Relaxed surfaces of Ti3N2Ga2 (P-3m1)

Miller indices refer to the conventional cell with roughly a = 3.0 Å, c = 11.6 Å. A slab's termination, or an adsorbate's site, needn't be the most stable one. Unless it was free, the lattice is the bulk crystal's, which may come from another functional.

A (0001) slab (2 Ga, 2 N and 3 Ti atoms), relaxed in RPBE:
7
Lattice="3.052 0 0 -1.526 2.6431 0 0 0 23.7753" pbc="T T F"
Ga 0 0 7.296
Ti 1.526 0.881 9.496
N 0 1.762 10.645
Ti 0 0 11.888
N 1.526 0.881 13.13
Ti 0 1.762 14.279
Ga 0 0 16.479

A (0001) slab with CO added as an adsorbate (1 C, 6 Ga, 6 N, 1 O and 9 Ti atoms), relaxed in RPBE with the first 12 atoms held:
23
Lattice="0 5.2862 0 -4.5779 2.6431 0 0 0 23.7753" pbc="T T F"
Ga 0 0 6.046
Ga -1.526 2.643 6.046
Ga -3.052 5.286 6.046
Ti -1.526 0.881 8.246
Ti -3.052 3.524 8.246
Ti 0 3.524 8.246
N -3.052 1.762 9.395
N 0 1.762 9.395
N -1.526 4.405 9.395
Ti 0 0 10.638
Ti -1.526 2.643 10.638
Ti -3.052 5.286 10.638
N -3.057 3.529 11.892
N -4.57 6.163 11.882
N -1.533 6.169 11.892
Ti -0.012 1.774 13.021
Ti -1.524 4.404 12.99
Ti -3.067 7.053 13.023
Ga -2.982 5.249 15.106
Ga -4.556 2.644 15.271
Ga -1.514 2.633 15.273
C -0.627 3.894 16.857
O -0.648 3.907 18.037

A (0001) slab with CO added as an adsorbate (1 C, 6 Ga, 6 N, 1 O and 9 Ti atoms), relaxed in RPBE with the first 12 atoms held:
23
Lattice="0 5.2862 0 -4.5779 2.6431 0 0 0 23.7753" pbc="T T F"
Ga 0 0 6.046
Ga -1.526 2.643 6.046
Ga -3.052 5.286 6.046
Ti -1.526 0.881 8.246
Ti -3.052 3.524 8.246
Ti 0 3.524 8.246
N -3.052 1.762 9.395
N 0 1.762 9.395
N -1.526 4.405 9.395
Ti 0 0 10.638
Ti -1.526 2.643 10.638
Ti -3.052 5.286 10.638
N -1.529 0.883 11.884
N -3.049 3.526 11.884
N 0 3.521 11.884
Ti -3.046 1.758 13.025
Ti 0 1.769 13.025
Ti -1.532 4.401 13.025
Ga 0 0 15.138
Ga -1.526 2.643 15.225
Ga -3.052 5.286 15.225
C 0 0 17.192
O 0 0 18.345

A (0001) slab with CO added as an adsorbate (1 C, 6 Ga, 6 N, 1 O and 9 Ti atoms), relaxed in RPBE with the first 12 atoms held:
23
Lattice="0 5.2862 0 -4.5779 2.6431 0 0 0 23.7753" pbc="T T F"
Ga 0 0 6.046
Ga -1.526 2.643 6.046
Ga -3.052 5.286 6.046
Ti -1.526 0.881 8.246
Ti -3.052 3.524 8.246
Ti 0 3.524 8.246
N -3.052 1.762 9.395
N 0 1.762 9.395
N -1.526 4.405 9.395
Ti 0 0 10.638
Ti -1.526 2.643 10.638
Ti -3.052 5.286 10.638
N -1.526 0.881 11.879
N -3.052 3.524 11.889
N 0 3.524 11.889
Ti -3.043 1.757 13.013
Ti -0.009 1.757 13.013
Ti -1.526 4.415 13.013
Ga -4.553 2.629 15.24
Ga -1.526 2.671 15.24
Ga -3.076 5.272 15.24
C -1.526 0.881 16.845
O -1.526 0.881 18.022
